Relaxed structures from a DFT study of interstitial N at the 90° Shockley partial in Si (Fd-3m)

They can include metastable forms and reference structures, such as a clean host or a free molecule. Learned potentials proposed many of the starting structures, and made any amorphous part.

The defect in the dipole's cell (NSi576, charge +1), relaxed in r2SCAN:
577
Lattice="18.8433 -18.9121 -0.0004 21.0148 18.9121 -0.0003 0 0 15.3992" pbc="T T T"
Si 16.446 -13.007 0.046
Si 23.09 -12.979 0.046
Si 18.663 -12.21 0.04
Si 25.263 -12.135 0.04
Si 11.927 -9.867 0.033
Si 18.633 -9.85 0.001
Si 14.162 -9.064 0
Si 9.707 -5.792 0.048
Si 30.671 3.403 0.042
Si 30.703 5.81 0.031
Si 32.939 6.64 0.043
Si 26.252 9.057 0.007
Si 28.491 9.856 0.036
Si 15.172 12.2 0.025
Si 21.765 12.204 0.029
Si 17.379 12.943 0.006
Si 23.978 12.996 0.044
Si 17.326 15.272 0.02
Si 21.012 -16.149 0.095
Si 16.548 -15.365 0.087
Si 7.477 -6.657 0.052
Si 9.699 -3.375 0.068
Si 5.079 -2.747 0.104
Si 38.058 -0.408 0.117
Si 35.833 0.382 0.091
Si 35.354 2.715 0.094
Si 8.644 2.903 0.129
Si 4.345 3.577 0.099
Si 23.886 15.356 0.081
Si 19.475 16.141 0.063
Si 2.493 0.405 0.178
Si 4.748 -0.391 0.254
Si 9.091 0.624 0.529
Si 32.616 -0.732 1.43
Si 11.358 0.632 1.426
Si 15.738 -0.398 1.696
Si 24.661 0.402 1.734
Si 19.891 -3.55 1.837
Si 13.148 -3.479 1.825
Si 26.478 -3.539 1.845
Si 15.447 -2.745 1.824
Si 22.128 -2.741 1.834
Si 22.399 -0.391 1.772
Si 28.93 -0.436 1.773
Si 17.997 0.394 1.764
Si 18.275 2.744 1.822
Si 24.95 2.748 1.848
Si 11.771 2.915 1.786
Si 20.511 3.545 1.84
Si 13.985 3.602 1.806
Si 14.047 5.942 1.845
Si 15.269 -9.879 1.929
Si 21.95 -9.837 1.921
Si 28.524 -9.773 1.868
Si 17.505 -9.081 1.919
Si 24.148 -9.021 1.913
Si 17.546 -6.711 1.879
Si 24.177 -6.673 1.879
Si 30.73 -6.739 1.856
Si 13.084 -5.862 1.88
Si 19.781 -5.912 1.874
Si 26.387 -5.885 1.862
Si 32.875 -5.854 1.909
Si 28.7 -2.785 1.866
Si 27.243 3.489 1.867
Si 20.625 5.903 1.874
Si 27.322 5.867 1.902
Si 16.252 6.711 1.867
Si 22.857 6.698 1.888
Si 9.687 6.818 1.862
Si 16.277 9.058 1.902
Si 22.898 9.06 1.92
Si 11.907 9.845 1.861
Si 18.483 9.839 1.914
Si 25.129 9.847 1.935
Si 18.46 12.188 1.949
Si 17.695 -16.153 2.013
Si 19.892 -15.351 2.012
Si 19.784 -12.996 1.968
Si 15.274 -12.266 1.962
Si 21.983 -12.193 1.963
Si 10.811 -9.037 1.957
Si 10.827 -6.63 1.959
Si 6.323 -5.887 1.981
Si 6.254 -3.514 2.016
Si 32.875 -3.429 1.983
Si 35.14 -2.9 1.982
Si 8.473 -2.649 2.028
Si 34.871 -0.584 1.986
Si 31.73 2.679 2.041
Si 5.441 2.773 2.034
Si 34.082 3.391 2.003
Si 7.568 3.671 2.041
Si 34.048 5.807 1.973
Si 7.509 6.005 1.969
Si 29.583 6.624 1.964
Si 29.604 9.03 1.961
Si 25.112 12.217 1.965
Si 20.654 12.991 1.96
Si 20.559 15.346 1.999
Si 22.751 16.149 2.013
Si 1.425 -0.404 2.099
Si 39.029 0.4 2.082
Si 5.813 0.425 2.203
Si 8.092 -0.31 2.389
Si 31.006 0.436 2.497
Si 12.373 -0.305 3.42
Si 14.664 0.405 3.595
Si 12.028 -2.649 3.742
Si 19.072 -0.403 3.695
Si 25.584 -0.396 3.714
Si 21.326 0.404 3.708
Si 27.797 0.362 3.656
Si 14.99 2.751 3.722
Si 17.211 3.541 3.75
Si 10.771 3.768 3.735
Si 18.626 -9.857 3.847
Si 25.224 -9.817 3.842
Si 14.161 -9.063 3.849
Si 20.842 -9.058 3.84
Si 27.421 -9.037 3.798
Si 14.194 -6.679 3.809
Si 20.872 -6.7 3.803
Si 27.422 -6.716 3.787
Si 29.641 -6.033 3.786
Si 16.447 -5.91 3.799
Si 23.086 -5.895 3.798
Si 29.661 -3.726 3.778
Si 16.548 -3.545 3.755
Si 23.183 -3.542 3.765
Si 18.808 -2.756 3.758
Si 25.399 -2.749 3.759
Si 28.304 2.688 3.832
Si 21.593 2.755 3.764
Si 23.85 3.548 3.777
Si 17.317 5.899 3.785
Si 23.961 5.91 3.81
Si 10.777 6.075 3.774
Si 19.535 6.691 3.801
Si 26.212 6.682 3.83
Si 12.994 6.757 3.77
Si 19.575 9.047 3.835
Si 12.995 9.082 3.787
Si 21.788 9.845 3.848
Si 15.179 9.887 3.804
Si 15.146 12.244 3.834
Si 21.008 -16.154 3.943
Si 16.524 -15.375 3.919
Si 16.435 -13.013 3.89
Si 23.081 -12.989 3.893
Si 18.654 -12.218 3.884
Si 25.253 -12.151 3.888
Si 11.923 -9.866 3.88
Si 7.479 -6.658 3.9
Si 9.709 -5.794 3.896
Si 9.702 -3.376 3.916
Si 35.314 2.724 3.93
Si 4.34 3.57 3.947
Si 30.681 5.828 3.929
Si 32.93 6.641 3.899
Si 26.252 9.06 3.857
Si 28.492 9.855 3.887
Si 21.765 12.204 3.881
Si 17.358 12.966 3.885
Si 23.978 12.995 3.894
Si 23.886 15.355 3.931
Si 19.449 16.153 3.931
Si 31.757 -2.78 4.002
Si 5.08 -2.749 3.952
Si 37.903 -0.411 3.984
Si 2.493 0.402 4.027
Si 35.601 0.366 4.015
Si 8.647 2.904 3.977
Si 30.637 3.427 3.99
Si 17.297 15.301 3.961
Si 4.75 -0.393 4.102
Si 9.096 0.625 4.377
Si 31.094 -0.574 4.592
Si 11.363 0.633 5.274
Si 28.88 -0.642 5.444
Si 15.739 -0.397 5.547
Si 17.999 0.393 5.616
Si 11.772 2.917 5.634
Si 28.516 -9.79 5.72
Si 30.733 -6.779 5.716
Si 17.553 -6.699 5.73
Si 24.142 -6.71 5.729
Si 13.085 -5.861 5.73
Si 19.784 -5.907 5.725
Si 26.345 -5.948 5.711
Si 26.387 -3.621 5.688
Si 13.15 -3.478 5.675
Si 19.889 -3.547 5.692
Si 28.591 -2.939 5.684
Si 15.448 -2.745 5.674
Si 22.122 -2.742 5.691
Si 22.346 -0.388 5.66
Si 24.575 0.421 5.65
Si 18.275 2.742 5.672
Si 24.925 2.761 5.717
Si 20.51 3.544 5.693
Si 27.214 3.52 5.749
Si 13.986 3.603 5.653
Si 14.046 5.944 5.69
Si 20.625 5.901 5.723
Si 16.247 6.723 5.703
Si 22.857 6.697 5.739
Si 9.682 6.805 5.712
Si 16.269 9.075 5.728
Si 11.899 9.817 5.717
Si 13.083 -13.023 5.827
Si 19.773 -13.003 5.815
Si 15.31 -12.218 5.812
Si 21.972 -12.207 5.811
Si 21.934 -9.854 5.77
Si 15.288 -9.847 5.778
Si 17.52 -9.063 5.768
Si 10.812 -9.035 5.81
Si 24.129 -9.049 5.763
Si 10.829 -6.628 5.809
Si 32.907 -5.96 5.792
Si 6.327 -5.89 5.831
Si 27.31 5.89 5.767
Si 7.505 5.998 5.819
Si 29.569 6.649 5.843
Si 29.6 9.045 5.823
Si 22.9 9.059 5.769
Si 18.481 9.836 5.763
Si 25.13 9.847 5.786
Si 18.454 12.183 5.803
Si 25.115 12.216 5.813
Si 20.646 12.996 5.805
Si 17.676 -16.154 5.852
Si 19.878 -15.358 5.854
Si 32.858 -3.628 5.869
Si 6.259 -3.517 5.863
Si 34.997 -2.773 5.859
Si 8.477 -2.65 5.876
Si 1.401 -0.406 5.927
Si 38.993 0.398 5.904
Si 31.934 2.69 5.908
Si 5.44 2.77 5.881
Si 34.167 3.519 5.859
Si 7.566 3.666 5.889
Si 20.558 15.353 5.85
Si 22.75 16.149 5.861
Si 34.576 -0.434 5.992
Si 5.821 0.424 6.046
Si 8.097 -0.311 6.234
Si 32.311 0.368 6.287
Si 12.374 -0.304 7.271
Si 27.967 0.325 7.406
Si 14.666 0.407 7.447
Si 25.693 -0.4 7.52
Si 27.417 -9.05 7.65
Si 27.418 -6.731 7.637
Si 29.638 -6.053 7.634
Si 29.641 -3.75 7.616
Si 16.546 -3.544 7.609
Si 23.185 -3.538 7.621
Si 18.804 -2.755 7.614
Si 25.404 -2.748 7.608
Si 12.029 -2.648 7.592
Si 19.053 -0.401 7.563
Si 21.296 0.408 7.587
Si 28.368 2.668 7.638
Si 14.988 2.754 7.573
Si 21.584 2.757 7.624
Si 17.208 3.544 7.595
Si 23.839 3.557 7.643
Si 10.77 3.762 7.585
Si 17.313 5.903 7.625
Si 10.775 6.068 7.625
Si 12.993 6.745 7.623
Si 19.534 6.687 7.65
Si 12.998 9.064 7.641
Si 16.449 -12.996 7.742
Si 23.077 -12.993 7.742
Si 18.665 -12.208 7.736
Si 25.25 -12.158 7.738
Si 11.926 -9.857 7.735
Si 18.631 -9.848 7.699
Si 25.219 -9.825 7.693
Si 14.165 -9.056 7.701
Si 20.846 -9.054 7.692
Si 14.195 -6.674 7.661
Si 20.874 -6.696 7.656
Si 16.449 -5.908 7.651
Si 23.088 -5.893 7.651
Si 9.711 -5.793 7.748
Si 23.955 5.917 7.669
Si 26.206 6.692 7.692
Si 19.575 9.041 7.681
Si 26.25 9.067 7.714
Si 15.195 9.838 7.669
Si 21.787 9.844 7.694
Si 28.491 9.859 7.749
Si 15.172 12.171 7.702
Si 21.765 12.203 7.723
Si 17.351 12.99 7.721
Si 23.979 12.996 7.739
Si 21.002 -16.154 7.786
Si 16.55 -15.356 7.777
Si 7.479 -6.656 7.756
Si 9.704 -3.375 7.766
Si 31.766 -2.867 7.803
Si 5.085 -2.748 7.797
Si 37.949 -0.403 7.844
Si 35.351 2.751 7.79
Si 8.644 2.9 7.827
Si 30.705 3.389 7.804
Si 4.336 3.567 7.793
Si 30.704 5.801 7.767
Si 32.941 6.656 7.752
Si 17.263 15.342 7.768
Si 23.893 15.355 7.775
Si 19.437 16.155 7.774
Si 4.749 -0.392 7.937
Si 2.493 0.402 7.851
Si 35.685 0.393 7.873
Si 9.096 0.623 8.226
Si 31.319 -0.594 8.256
Si 11.361 0.631 9.124
Si 29.059 -0.608 9.209
Si 15.732 -0.396 9.404
Si 26.429 -3.586 9.533
Si 13.148 -3.478 9.528
Si 19.892 -3.544 9.544
Si 28.645 -2.896 9.519
Si 15.446 -2.744 9.528
Si 22.127 -2.738 9.543
Si 22.395 -0.389 9.496
Si 17.989 0.398 9.479
Si 24.652 0.407 9.466
Si 18.266 2.75 9.525
Si 11.771 2.915 9.486
Si 20.503 3.545 9.548
Si 13.983 3.602 9.507
Si 14.045 5.943 9.547
Si 15.291 -9.845 9.63
Si 21.943 -9.845 9.622
Si 28.516 -9.796 9.571
Si 17.523 -9.06 9.62
Si 24.139 -9.037 9.614
Si 30.738 -6.79 9.563
Si 17.555 -6.696 9.582
Si 24.16 -6.694 9.579
Si 32.921 -5.992 9.633
Si 13.085 -5.861 9.583
Si 19.787 -5.904 9.578
Si 26.366 -5.924 9.559
Si 24.957 2.753 9.553
Si 27.258 3.492 9.569
Si 20.621 5.901 9.575
Si 27.328 5.869 9.605
Si 16.254 6.7 9.559
Si 22.85 6.702 9.593
Si 9.681 6.8 9.563
Si 16.284 9.04 9.586
Si 22.896 9.063 9.619
Si 11.9 9.808 9.567
Si 18.483 9.837 9.604
Si 25.125 9.853 9.638
Si 18.461 12.188 9.631
Si 17.7 -16.146 9.705
Si 19.894 -15.349 9.707
Si 13.089 -13.023 9.679
Si 19.785 -12.994 9.667
Si 15.316 -12.216 9.664
Si 21.982 -12.199 9.663
Si 10.813 -9.036 9.664
Si 10.829 -6.628 9.663
Si 6.323 -5.882 9.681
Si 32.875 -3.665 9.682
Si 6.258 -3.511 9.713
Si 35.008 -2.776 9.698
Si 8.477 -2.649 9.726
Si 39.065 0.411 9.736
Si 5.434 2.769 9.73
Si 34.18 3.518 9.71
Si 7.562 3.663 9.739
Si 7.502 5.994 9.669
Si 29.592 6.615 9.689
Si 29.609 9.025 9.674
Si 25.112 12.221 9.663
Si 20.655 12.992 9.65
Si 20.568 15.347 9.681
Si 22.759 16.149 9.701
Si 1.446 -0.403 9.77
Si 34.651 -0.428 9.831
Si 31.957 2.655 9.752
Si 5.814 0.423 9.89
Si 8.093 -0.31 10.082
Si 32.38 0.323 10.076
Si 12.366 -0.304 11.123
Si 28.064 0.324 11.214
Si 14.656 0.407 11.3
Si 12.025 -2.649 11.443
Si 19.078 -0.4 11.408
Si 25.765 -0.393 11.351
Si 21.338 0.404 11.43
Si 14.986 2.752 11.425
Si 10.768 3.763 11.437
Si 25.222 -9.822 11.543
Si 20.853 -9.048 11.543
Si 27.419 -9.046 11.499
Si 14.196 -6.676 11.513
Si 20.884 -6.69 11.507
Si 27.422 -6.727 11.486
Si 29.641 -6.054 11.478
Si 16.449 -5.908 11.502
Si 23.099 -5.884 11.501
Si 29.655 -3.753 11.459
Si 16.549 -3.543 11.46
Si 23.204 -3.528 11.469
Si 18.81 -2.752 11.465
Si 25.427 -2.733 11.451
Si 28.395 2.664 11.48
Si 21.595 2.756 11.467
Si 17.205 3.545 11.454
Si 23.853 3.548 11.478
Si 17.313 5.902 11.489
Si 23.96 5.911 11.511
Si 10.774 6.07 11.478
Si 19.532 6.689 11.5
Si 26.212 6.683 11.527
Si 12.99 6.752 11.479
Si 19.575 9.042 11.526
Si 12.996 9.075 11.5
Si 15.204 9.819 11.516
Si 21.787 9.845 11.546
Si 15.195 12.145 11.536
Si 21.008 -16.152 11.642
Si 16.564 -15.349 11.628
Si 16.459 -12.992 11.593
Si 23.08 -12.99 11.595
Si 18.673 -12.203 11.588
Si 25.252 -12.155 11.589
Si 11.928 -9.864 11.587
Si 18.638 -9.844 11.55
Si 14.165 -9.06 11.552
Si 7.476 -6.653 11.6
Si 9.708 -5.792 11.598
Si 9.7 -3.374 11.618
Si 31.797 -2.919 11.613
Si 5.084 -2.747 11.648
Si 35.372 2.75 11.634
Si 4.34 3.57 11.647
Si 30.721 5.762 11.624
Si 32.945 6.644 11.605
Si 26.251 9.061 11.557
Si 28.489 9.862 11.586
Si 21.767 12.203 11.573
Si 17.37 12.97 11.558
Si 23.979 12.997 11.591
Si 17.305 15.317 11.583
Si 23.892 15.356 11.623
Si 19.468 16.148 11.607
Si 38.035 -0.402 11.662
Si 2.509 0.406 11.707
Si 35.812 0.411 11.655
Si 8.641 2.902 11.678
Si 30.741 3.325 11.676
Si 4.758 -0.391 11.793
Si 31.368 -0.648 12.016
Si 9.087 0.623 12.078
Si 11.353 0.631 12.976
Si 29.131 -0.589 13.059
Si 15.734 -0.397 13.248
Si 22.436 -0.389 13.346
Si 17.993 0.395 13.318
Si 24.714 0.401 13.314
Si 11.768 2.914 13.336
Si 28.519 -9.783 13.423
Si 30.737 -6.751 13.424
Si 17.556 -6.7 13.431
Si 24.17 -6.684 13.43
Si 13.083 -5.861 13.432
Si 19.79 -5.903 13.427
Si 26.377 -5.906 13.406
Si 26.445 -3.569 13.381
Si 13.147 -3.478 13.377
Si 19.902 -3.543 13.393
Si 28.662 -2.862 13.351
Si 15.445 -2.745 13.376
Si 22.143 -2.736 13.393
Si 18.273 2.745 13.374
Si 24.96 2.752 13.396
Si 20.51 3.547 13.392
Si 27.25 3.494 13.397
Si 13.982 3.601 13.357
Si 14.045 5.941 13.396
Si 20.623 5.905 13.423
Si 27.325 5.871 13.445
Si 16.249 6.713 13.421
Si 22.855 6.698 13.438
Si 9.683 6.811 13.416
Si 11.898 9.837 13.426
Si 13.079 -13.065 13.527
Si 19.786 -12.993 13.52
Si 15.306 -12.237 13.514
Si 21.984 -12.194 13.515
Si 15.286 -9.86 13.48
Si 21.948 -9.84 13.473
Si 17.519 -9.066 13.47
Si 10.812 -9.035 13.51
Si 24.145 -9.028 13.465
Si 10.828 -6.628 13.511
Si 32.946 -6.031 13.466
Si 6.323 -5.886 13.531
Si 32.966 -3.721 13.46
Si 35.086 -2.805 13.513
Si 7.506 6.001 13.521
Si 29.581 6.638 13.507
Si 29.604 9.039 13.508
Si 16.277 9.06 13.455
Si 22.898 9.06 13.469
Si 18.486 9.828 13.454
Si 25.128 9.848 13.485
Si 18.468 12.171 13.475
Si 25.112 12.218 13.514
Si 20.658 12.989 13.502
Si 20.574 15.344 13.53
Si 17.698 -16.147 13.561
Si 19.895 -15.348 13.562
Si 6.253 -3.513 13.565
Si 8.472 -2.649 13.578
Si 34.829 -0.451 13.568
Si 1.46 -0.401 13.626
Si 39.085 0.413 13.588
Si 5.438 2.772 13.584
Si 34.166 3.458 13.563
Si 7.565 3.668 13.591
Si 22.763 16.149 13.554
Si 31.97 2.499 13.65
Si 32.567 0.085 13.809
Si 5.81 0.425 13.751
Si 8.089 -0.31 13.938
Si 12.369 -0.304 14.971
Si 28.159 0.337 15.102
Si 14.661 0.406 15.147
N 32.16 -0.966 15.183
Si 19.072 -0.402 15.245
Si 25.824 -0.395 15.218
Si 27.442 -8.998 15.349
Si 27.461 -6.663 15.336
Si 16.447 -5.911 15.349
Si 23.103 -5.881 15.35
Si 29.679 -5.919 15.333
Si 29.712 -3.571 15.324
Si 16.547 -3.546 15.306
Si 23.216 -3.525 15.32
Si 18.807 -2.755 15.309
Si 25.448 -2.73 15.308
Si 31.89 -2.726 15.254
Si 12.025 -2.648 15.292
Si 21.326 0.405 15.255
Si 28.364 2.69 15.32
Si 14.988 2.751 15.273
Si 21.596 2.756 15.313
Si 17.209 3.542 15.301
Si 23.856 3.547 15.324
Si 10.769 3.765 15.287
Si 17.316 5.9 15.338
Si 10.776 6.072 15.327
Si 12.993 6.751 15.325
Si 12.998 9.074 15.344
Si 25.243 -9.794 15.393
Si 20.849 -9.049 15.392
Si 14.195 -6.679 15.36
Si 20.885 -6.69 15.356
Si 23.961 5.909 15.359
Si 19.534 6.692 15.352
Si 26.214 6.678 15.376
Si 19.575 9.048 15.383
Si 21.788 9.845 15.397
Si 15.191 9.856 15.39
